Relaxed structures from a DFT study of interstitial C at the 1/2⟨110⟩ 60° dislocation in Rh (Fm-3m)

They can include metastable forms and reference structures, such as a clean host or a free molecule. Learned potentials proposed many of the starting structures, and made any amorphous part.

The defect in the dipole's cell (CRh630), relaxed in PBEsol with the first 411 atoms held:
631
Lattice="40.6923 0 -0.6684 1.2043 26.2167 0.6924 0 0 8.0214" pbc="T T T"
Rh 39.639 9.877 -0.299
Rh 38.204 7.618 -0.202
Rh 35.098 9.699 -0.171
Rh 36.579 11.949 -0.233
Rh 33.527 14.043 -0.163
Rh 33.828 0.95 -0.06
Rh 30.61 3.037 -0.112
Rh 35.337 3.162 -0.056
Rh 27.461 5.187 -0.125
Rh 32.133 5.243 -0.098
Rh 36.815 5.379 -0.078
Rh 24.398 7.395 -0.107
Rh 29.011 7.377 -0.102
Rh 19.806 7.525 -0.113
Rh 33.62 7.463 -0.122
Rh 25.966 9.565 -0.075
Rh 30.534 9.587 -0.102
Rh 21.406 9.667 -0.066
Rh 32.038 11.811 -0.119
Rh 38.6 1.124 0.007
Rh 40.088 3.338 0.003
Rh 2.021 7.829 0.24
Rh 0.868 5.543 0.703
Rh 35.343 20.712 0.672
Rh 36.815 22.917 0.705
Rh 38.303 25.131 0.701
Rh 2.701 1.299 0.774
Rh 40.088 20.876 0.786
Rh 41.566 23.092 0.764
Rh 7.524 1.367 0.937
Rh 4.237 3.482 0.891
Rh 40.325 14.306 0.942
Rh 38.699 18.637 0.91
Rh 12.33 1.321 1.006
Rh 9.119 3.534 1.036
Rh 40.47 7.722 1.049
Rh 38.845 12.043 1.031
Rh 37.264 16.377 1.008
Rh 13.991 3.427 1.091
Rh 5.761 5.64 1.101
Rh 37.373 9.78 1.11
Rh 35.793 14.118 1.095
Rh 34.191 18.426 1.138
Rh 29.797 5.202 1.227
Rh 34.471 5.305 1.249
Rh 15.682 5.508 1.171
Rh 10.679 5.668 1.161
Rh 22.096 7.448 1.227
Rh 26.704 7.371 1.234
Rh 31.317 7.41 1.23
Rh 35.918 7.533 1.186
Rh 17.535 7.624 1.223
Rh 13.092 7.872 1.235
Rh 32.817 9.634 1.207
Rh 34.31 11.87 1.167
Rh 36.211 1.033 1.312
Rh 32.972 3.09 1.255
Rh 37.709 3.246 1.306
Rh 39.172 5.462 1.281
Rh 8.712 7.89 1.279
Rh 23.683 9.601 1.267
Rh 28.251 9.561 1.252
Rh 19.139 9.757 1.275
Rh 14.644 9.988 1.295
Rh 10.167 10.113 1.344
Rh 29.769 11.771 1.255
Rh 16.198 12.118 1.341
Rh 4.257 7.856 1.431
Rh 5.706 10.07 1.444
Rh 7.198 12.293 1.428
Rh 11.697 12.292 1.371
Rh 13.247 14.443 1.402
Rh 8.709 14.504 1.432
Rh 2.382 25.305 1.436
Rh 2.685 12.212 1.54
Rh 4.172 14.444 1.496
Rh 1.112 16.556 1.548
Rh 5.676 16.668 1.478
Rh 10.244 16.691 1.451
Rh 2.59 18.792 1.498
Rh 7.199 18.879 1.478
Rh 11.812 18.861 1.483
Rh 4.077 21.012 1.474
Rh 8.749 21.069 1.501
Rh 5.6 23.218 1.488
Rh 7.151 25.407 1.544
Rh 1.209 9.975 1.613
Rh 10.326 23.24 1.551
Rh 11.919 25.398 1.622
Rh 35.906 25.035 1.999
Rh 0.304 1.219 2.051
Rh 1.797 3.434 2.077
Rh 37.731 20.793 2.1
Rh 39.194 23.009 2.075
Rh 40.692 25.222 2.07
Rh 5.11 1.342 2.204
Rh 40.986 18.722 2.196
Rh 9.931 1.367 2.315
Rh 6.673 3.512 2.323
Rh 3.327 5.594 2.303
Rh 41.111 12.137 2.288
Rh 39.531 16.474 2.272
Rh 36.434 18.532 2.334
Rh 11.568 3.517 2.406
Rh 39.639 9.877 2.374
Rh 36.579 11.949 2.441
Rh 38.059 14.212 2.351
Rh 35.003 16.28 2.438
Rh 27.461 5.187 2.549
Rh 18.073 5.403 2.511
Rh 13.223 5.612 2.504
Rh 8.193 5.663 2.482
Rh 38.204 7.618 2.472
Rh 35.098 9.699 2.502
Rh 33.527 14.043 2.511
Rh 33.828 0.95 2.613
Rh 30.61 3.037 2.562
Rh 35.337 3.162 2.617
Rh 32.133 5.243 2.576
Rh 36.815 5.379 2.596
Rh 24.398 7.395 2.567
Rh 29.011 7.377 2.572
Rh 19.806 7.525 2.561
Rh 33.62 7.463 2.552
Rh 15.296 7.746 2.563
Rh 10.905 7.923 2.589
Rh 25.966 9.565 2.599
Rh 30.534 9.587 2.572
Rh 21.406 9.667 2.608
Rh 16.886 9.868 2.619
Rh 32.038 11.811 2.554
Rh 38.6 1.124 2.681
Rh 40.088 3.338 2.677
Rh 6.492 7.859 2.666
Rh 7.936 10.096 2.723
Rh 12.404 10.082 2.652
Rh 18.446 12.002 2.666
Rh 13.949 12.223 2.691
Rh 9.446 12.31 2.731
Rh 15.511 14.36 2.73
Rh 4.946 12.263 2.812
Rh 6.442 14.485 2.795
Rh 10.978 14.492 2.751
Rh 3.393 16.621 2.843
Rh 7.96 16.694 2.798
Rh 12.528 16.655 2.783
Rh 4.893 18.845 2.82
Rh 9.506 18.885 2.816
Rh 1.739 20.95 2.801
Rh 6.413 21.054 2.822
Rh 3.238 23.165 2.794
Rh 4.764 25.371 2.82
Rh 2.021 7.829 2.913
Rh 3.464 10.04 2.855
Rh 1.901 14.385 2.884
Rh 11.086 21.055 2.852
Rh 7.963 23.243 2.859
Rh 12.687 23.206 2.908
Rh 9.538 25.418 2.928
Rh 35.343 20.712 3.346
Rh 2.701 1.299 3.447
Rh 0.868 5.543 3.376
Rh 36.815 22.917 3.379
Rh 41.566 23.092 3.438
Rh 38.303 25.131 3.375
Rh 40.088 20.876 3.459
Rh 7.524 1.367 3.611
Rh 4.237 3.482 3.565
Rh 40.325 14.306 3.616
Rh 38.699 18.637 3.584
Rh 12.33 1.321 3.679
Rh 9.119 3.534 3.71
Rh 40.47 7.722 3.722
Rh 38.845 12.043 3.705
Rh 37.264 16.377 3.682
Rh 13.991 3.427 3.765
Rh 15.682 5.508 3.845
Rh 5.761 5.64 3.775
Rh 10.679 5.668 3.835
Rh 37.373 9.78 3.784
Rh 34.31 11.87 3.84
Rh 35.793 14.118 3.769
Rh 34.191 18.426 3.811
Rh 32.972 3.09 3.929
Rh 29.797 5.202 3.901
Rh 34.471 5.305 3.923
Rh 22.096 7.448 3.901
Rh 26.704 7.371 3.908
Rh 31.317 7.41 3.904
Rh 35.918 7.533 3.86
Rh 17.535 7.624 3.897
Rh 13.092 7.872 3.909
Rh 23.683 9.601 3.941
Rh 28.251 9.561 3.926
Rh 32.817 9.634 3.881
Rh 19.139 9.757 3.949
Rh 29.769 11.771 3.929
Rh 36.211 1.033 3.985
Rh 37.709 3.246 3.98
Rh 39.172 5.462 3.955
Rh 8.712 7.89 3.953
Rh 14.644 9.988 3.969
Rh 10.167 10.113 4.018
Rh 16.198 12.118 4.015
Rh 11.697 12.292 4.044
Rh 4.257 7.856 4.105
Rh 5.706 10.07 4.117
Rh 7.198 12.293 4.102
Rh 13.247 14.443 4.076
Rh 8.709 14.504 4.106
Rh 10.244 16.691 4.125
Rh 4.077 21.012 4.148
Rh 2.382 25.305 4.11
Rh 2.685 12.212 4.213
Rh 4.172 14.444 4.17
Rh 1.112 16.556 4.222
Rh 5.676 16.668 4.152
Rh 2.59 18.792 4.172
Rh 7.199 18.879 4.152
Rh 11.812 18.861 4.156
Rh 8.749 21.069 4.175
Rh 5.6 23.218 4.161
Rh 10.326 23.24 4.225
Rh 7.151 25.407 4.217
Rh 1.209 9.975 4.286
Rh 11.919 25.398 4.295
Rh 0.304 1.219 4.725
Rh 39.194 23.009 4.749
Rh 35.906 25.035 4.672
Rh 40.692 25.222 4.744
Rh 1.797 3.434 4.751
Rh 37.731 20.793 4.774
Rh 5.11 1.342 4.877
Rh 39.531 16.474 4.946
Rh 40.986 18.722 4.87
Rh 9.931 1.367 4.989
Rh 6.672 3.512 4.996
Rh 3.327 5.594 4.977
Rh 39.639 9.877 5.048
Rh 41.111 12.137 4.962
Rh 38.059 14.212 5.025
Rh 36.434 18.532 5.008
Rh 11.568 3.517 5.079
Rh 38.204 7.618 5.146
Rh 36.579 11.949 5.114
Rh 35.003 16.28 5.112
Rh 30.61 3.037 5.236
Rh 27.461 5.187 5.223
Rh 32.133 5.243 5.25
Rh 18.073 5.403 5.184
Rh 13.223 5.612 5.177
Rh 8.193 5.663 5.156
Rh 24.398 7.395 5.241
Rh 29.011 7.377 5.246
Rh 19.806 7.525 5.234
Rh 33.62 7.463 5.226
Rh 15.296 7.746 5.237
Rh 30.534 9.587 5.246
Rh 35.098 9.699 5.176
Rh 32.038 11.811 5.228
Rh 33.527 14.043 5.185
Rh 33.828 0.95 5.287
Rh 35.337 3.162 5.291
Rh 40.088 3.338 5.35
Rh 36.815 5.379 5.27
Rh 6.492 7.859 5.34
Rh 10.905 7.923 5.263
Rh 25.966 9.565 5.272
Rh 21.406 9.667 5.282
Rh 16.886 9.868 5.293
Rh 12.404 10.082 5.325
Rh 18.446 12.002 5.34
Rh 38.6 1.124 5.354
Rh 7.936 10.096 5.397
Rh 13.949 12.223 5.365
Rh 9.446 12.31 5.404
Rh 15.511 14.36 5.403
Rh 10.978 14.492 5.425
Rh 3.464 10.04 5.529
Rh 4.946 12.263 5.486
Rh 6.442 14.485 5.469
Rh 3.393 16.621 5.517
Rh 7.96 16.694 5.472
Rh 12.528 16.655 5.456
Rh 4.893 18.845 5.494
Rh 9.506 18.885 5.49
Rh 1.739 20.95 5.475
Rh 6.413 21.054 5.496
Rh 11.086 21.055 5.526
Rh 3.238 23.165 5.468
Rh 7.963 23.243 5.533
Rh 4.764 25.371 5.494
Rh 2.021 7.829 5.587
Rh 1.901 14.385 5.557
Rh 12.687 23.206 5.582
Rh 9.538 25.418 5.602
Rh 0.868 5.543 6.05
Rh 35.343 20.712 6.02
Rh 38.303 25.131 6.049
Rh 2.701 1.299 6.121
Rh 40.088 20.876 6.133
Rh 36.815 22.917 6.052
Rh 41.566 23.092 6.112
Rh 4.237 3.482 6.239
Rh 7.524 1.367 6.284
Rh 40.325 14.306 6.29
Rh 38.699 18.637 6.258
Rh 12.33 1.321 6.353
Rh 13.991 3.427 6.438
Rh 9.119 3.534 6.383
Rh 5.761 5.64 6.449
Rh 40.47 7.722 6.396
Rh 38.845 12.043 6.378
Rh 35.793 14.118 6.442
Rh 37.264 16.377 6.356
Rh 15.682 5.508 6.518
Rh 10.679 5.668 6.509
Rh 35.918 7.533 6.533
Rh 37.373 9.78 6.457
Rh 34.31 11.87 6.514
Rh 34.191 18.426 6.485
Rh 32.972 3.09 6.603
Rh 29.797 5.202 6.575
Rh 34.471 5.305 6.596
Rh 39.172 5.462 6.629
Rh 22.096 7.448 6.574
Rh 26.704 7.371 6.581
Rh 31.317 7.41 6.577
Rh 17.535 7.624 6.571
Rh 8.712 7.89 6.627
Rh 13.092 7.872 6.583
Rh 23.683 9.601 6.614
Rh 28.251 9.561 6.599
Rh 32.817 9.634 6.554
Rh 19.139 9.757 6.622
Rh 14.644 9.988 6.643
Rh 29.769 11.771 6.602
Rh 36.211 1.033 6.659
Rh 37.709 3.246 6.654
Rh 10.167 10.113 6.691
Rh 16.198 12.118 6.689
Rh 11.697 12.292 6.718
Rh 4.257 7.856 6.778
Rh 5.706 10.071 6.791
Rh 7.198 12.293 6.775
Rh 4.172 14.444 6.843
Rh 13.247 14.443 6.75
Rh 8.709 14.504 6.78
Rh 5.676 16.668 6.826
Rh 10.244 16.691 6.799
Rh 2.59 18.792 6.846
Rh 7.199 18.879 6.826
Rh 11.812 18.861 6.83
Rh 4.077 21.012 6.821
Rh 8.749 21.069 6.848
Rh 5.6 23.218 6.835
Rh 2.382 25.305 6.784
Rh 2.685 12.212 6.887
Rh 1.112 16.556 6.895
Rh 10.326 23.24 6.898
Rh 7.151 25.407 6.891
Rh 1.209 9.975 6.96
Rh 11.919 25.398 6.969
Rh 35.906 25.035 7.346
Rh 0.304 1.219 7.398
Rh 1.797 3.434 7.424
Rh 37.731 20.793 7.447
Rh 39.194 23.009 7.422
Rh 40.692 25.222 7.417
Rh 40.986 18.722 7.544
Rh 5.11 1.342 7.551
Rh 41.111 12.137 7.635
Rh 39.531 16.474 7.62
Rh 9.931 1.367 7.662
Rh 6.672 3.512 7.67
Rh 3.327 5.594 7.651
Rh 38.059 14.212 7.698
Rh 36.434 18.532 7.681
Rh 11.568 3.517 7.753
Rh 8.193 5.663 7.829
Rh 35.003 16.28 7.785
Rh 18.073 5.403 7.858
Rh 13.223 5.612 7.851
Rh 15.296 7.746 7.911
Rh 10.905 7.924 7.936
Rh 6.492 7.859 8.014
Rh 16.886 9.868 7.967
Rh 12.404 10.082 7.999
Rh 18.446 12.002 8.014
Rh 13.949 12.223 8.038
Rh 7.936 10.096 8.07
Rh 9.446 12.31 8.078
Rh 15.511 14.36 8.078
Rh 6.442 14.485 8.143
Rh 10.978 14.492 8.1
Rh 7.96 16.694 8.146
Rh 12.528 16.655 8.131
Rh 1.739 20.95 8.149
Rh 3.238 23.165 8.142
Rh 3.464 10.04 8.202
Rh 4.946 12.263 8.16
Rh 1.901 14.385 8.232
Rh 3.393 16.621 8.191
Rh 4.893 18.845 8.168
Rh 9.506 18.885 8.164
Rh 6.413 21.054 8.171
Rh 11.086 21.055 8.2
Rh 7.963 23.243 8.207
Rh 4.764 25.371 8.168
Rh 12.687 23.206 8.256
Rh 9.538 25.418 8.276
Rh 19.519 1.015 -0.282
Rh 24.293 0.857 -0.241
Rh 29.063 0.852 -0.165
Rh 25.886 3.016 -0.174
Rh 21.156 3.118 -0.211
Rh 22.783 5.244 -0.15
Rh 27.503 11.748 -0.057
Rh 29.015 13.96 -0.052
Rh 22.964 11.81 -0.026
Rh 24.515 13.954 0.006
Rh 26.049 16.129 0.032
Rh 23.13 18.353 0.142
Rh 27.502 18.365 0.095
Rh 25.602 20.559 0.235
Rh 30.466 20.615 0.281
Rh 27.122 22.722 0.346
Rh 22.18 22.841 0.315
Rh 23.875 24.933 0.373
Rh 28.699 24.894 0.447
Rh 31.988 22.776 0.489
Rh 33.515 24.958 0.603
Rh 17.126 1.122 1.041
Rh 26.674 0.838 1.125
Rh 21.91 0.92 1.071
Rh 23.523 3.049 1.143
Rh 18.779 3.21 1.115
Rh 31.45 0.887 1.23
Rh 28.247 3.013 1.191
Rh 25.124 5.202 1.198
Rh 20.435 5.315 1.179
Rh 31.267 13.991 1.237
Rh 32.748 16.213 1.194
Rh 25.235 11.758 1.298
Rh 20.699 11.894 1.32
Rh 26.767 13.939 1.319
Rh 28.276 16.157 1.326
Rh 22.261 14.028 1.359
Rh 17.765 14.254 1.383
Rh 23.811 16.153 1.399
Rh 19.325 16.389 1.43
Rh 14.805 16.588 1.442
Rh 29.724 18.392 1.38
Rh 25.308 18.31 1.459
Rh 20.919 18.516 1.486
Rh 16.402 18.731 1.49
Rh 22.967 20.634 1.55
Rh 18.108 20.854 1.543
Rh 13.419 21.011 1.527
Rh 28.053 20.591 1.571
Rh 24.633 22.708 1.641
Rh 19.793 22.952 1.611
Rh 15.047 23.143 1.587
Rh 29.562 22.751 1.732
Rh 26.283 24.883 1.742
Rh 21.466 25.042 1.688
Rh 16.681 25.251 1.659
Rh 32.894 20.661 1.755
Rh 31.111 24.918 1.849
Rh 34.421 22.823 1.972
Rh 24.293 0.858 2.429
Rh 19.518 1.015 2.393
Rh 14.729 1.23 2.363
Rh 16.39 3.316 2.441
Rh 29.064 0.852 2.508
Rh 25.885 3.016 2.5
Rh 21.156 3.117 2.464
Rh 22.784 5.244 2.524
Rh 27.503 11.748 2.618
Rh 22.964 11.81 2.647
Rh 29.015 13.96 2.621
Rh 30.507 16.182 2.605
Rh 31.957 18.396 2.616
Rh 24.515 13.953 2.68
Rh 20.012 14.139 2.709
Rh 26.049 16.131 2.706
Rh 21.566 16.263 2.754
Rh 17.072 16.498 2.775
Rh 23.127 18.359 2.808
Rh 27.503 18.364 2.769
Rh 18.674 18.63 2.825
Rh 14.112 18.807 2.823
Rh 25.605 20.561 2.859
Rh 20.475 20.752 2.878
Rh 15.759 20.943 2.872
Rh 22.182 22.84 2.934
Rh 17.417 23.055 2.937
Rh 30.469 20.614 2.954
Rh 27.136 22.72 3.02
Rh 23.866 24.94 3.046
Rh 19.069 25.148 3.01
Rh 14.298 25.34 2.98
Rh 28.703 24.896 3.116
Rh 31.989 22.776 3.163
Rh 33.515 24.958 3.276
Rh 21.907 0.922 3.743
Rh 17.126 1.121 3.716
Rh 26.678 0.842 3.796
Rh 23.523 3.051 3.816
Rh 18.779 3.208 3.789
Rh 31.45 0.887 3.904
Rh 28.249 3.016 3.865
Rh 25.124 5.201 3.871
Rh 20.436 5.313 3.853
Rh 31.267 13.991 3.911
Rh 32.748 16.213 3.868
Rh 25.234 11.759 3.972
Rh 20.7 11.895 3.993
Rh 26.766 13.94 3.994
Rh 22.261 14.028 4.032
Rh 28.277 16.153 3.999
Rh 17.764 14.253 4.057
Rh 23.81 16.159 4.069
Rh 19.325 16.389 4.104
Rh 14.805 16.588 4.116
Rh 25.308 18.326 4.131
Rh 29.725 18.389 4.053
Rh 20.921 18.519 4.161
Rh 16.401 18.73 4.163
Rh 22.874 20.589 4.177
Rh 28.057 20.589 4.243
Rh 18.105 20.854 4.211
Rh 13.42 21.011 4.201
Rh 24.718 22.787 4.25
Rh 19.8 22.949 4.282
Rh 15.046 23.142 4.261
Rh 16.681 25.251 4.333
Rh 32.894 20.661 4.429
Rh 29.569 22.748 4.403
Rh 26.305 24.898 4.422
Rh 21.473 25.034 4.358
Rh 31.114 24.919 4.523
Rh 34.418 22.823 4.646
Rh 14.729 1.229 5.037
Rh 24.297 0.863 5.105
Rh 19.518 1.012 5.066
Rh 21.156 3.116 5.138
Rh 16.391 3.316 5.115
Rh 29.065 0.854 5.182
Rh 25.886 3.017 5.174
Rh 22.784 5.244 5.198
Rh 27.503 11.748 5.291
Rh 22.964 11.81 5.321
Rh 29.015 13.96 5.295
Rh 30.507 16.182 5.28
Rh 31.957 18.395 5.289
Rh 24.515 13.956 5.353
Rh 20.012 14.138 5.383
Rh 26.047 16.136 5.378
Rh 21.564 16.258 5.428
Rh 17.072 16.498 5.449
Rh 27.51 18.36 5.44
Rh 23.126 18.337 5.486
Rh 18.672 18.63 5.501
Rh 14.111 18.807 5.497
Rh 15.761 20.943 5.546
Rh 25.6 20.556 5.558
Rh 30.469 20.612 5.629
Rh 20.423 20.737 5.553
C 23.871 21.617 5.606
Rh 22.168 22.851 5.633
Rh 17.415 23.055 5.61
Rh 27.184 22.737 5.696
Rh 23.882 24.969 5.724
Rh 19.07 25.146 5.684
Rh 14.297 25.34 5.653
Rh 31.986 22.776 5.837
Rh 28.711 24.903 5.793
Rh 33.515 24.958 5.951
Rh 21.908 0.92 6.422
Rh 17.126 1.121 6.389
Rh 26.677 0.841 6.474
Rh 23.524 3.05 6.491
Rh 28.249 3.015 6.539
Rh 18.779 3.209 6.462
Rh 25.124 5.201 6.546
Rh 20.435 5.314 6.526
Rh 32.748 16.213 6.542
Rh 31.449 0.887 6.578
Rh 25.234 11.76 6.646
Rh 31.267 13.991 6.585
Rh 20.699 11.895 6.667
Rh 26.766 13.941 6.666
Rh 22.261 14.027 6.707
Rh 17.764 14.253 6.731
Rh 23.81 16.156 6.748
Rh 28.276 16.152 6.674
Rh 29.724 18.39 6.728
Rh 19.325 16.389 6.779
Rh 14.805 16.588 6.79
Rh 25.31 18.318 6.81
Rh 20.921 18.519 6.835
Rh 16.4 18.73 6.837
Rh 28.054 20.588 6.92
Rh 18.104 20.854 6.892
Rh 13.421 21.011 6.874
Rh 15.047 23.143 6.935
Rh 22.838 20.583 6.951
Rh 24.699 22.77 7.046
Rh 19.798 22.949 6.96
Rh 21.474 25.032 7.037
Rh 16.681 25.251 7.007
Rh 32.893 20.661 7.102
Rh 29.563 22.749 7.083
Rh 26.3 24.894 7.085
Rh 31.112 24.918 7.198
Rh 34.419 22.823 7.32
Rh 14.729 1.23 7.711
Rh 16.39 3.316 7.789
Rh 30.507 16.182 7.953
Rh 31.957 18.396 7.964
Rh 20.012 14.139 8.057
Rh 21.566 16.262 8.103
Rh 17.072 16.498 8.123
Rh 18.673 18.631 8.176
Rh 14.112 18.807 8.172
Rh 20.464 20.753 8.236
Rh 15.759 20.943 8.22
Rh 17.417 23.056 8.284
Rh 14.297 25.34 8.327
Rh 19.07 25.148 8.357
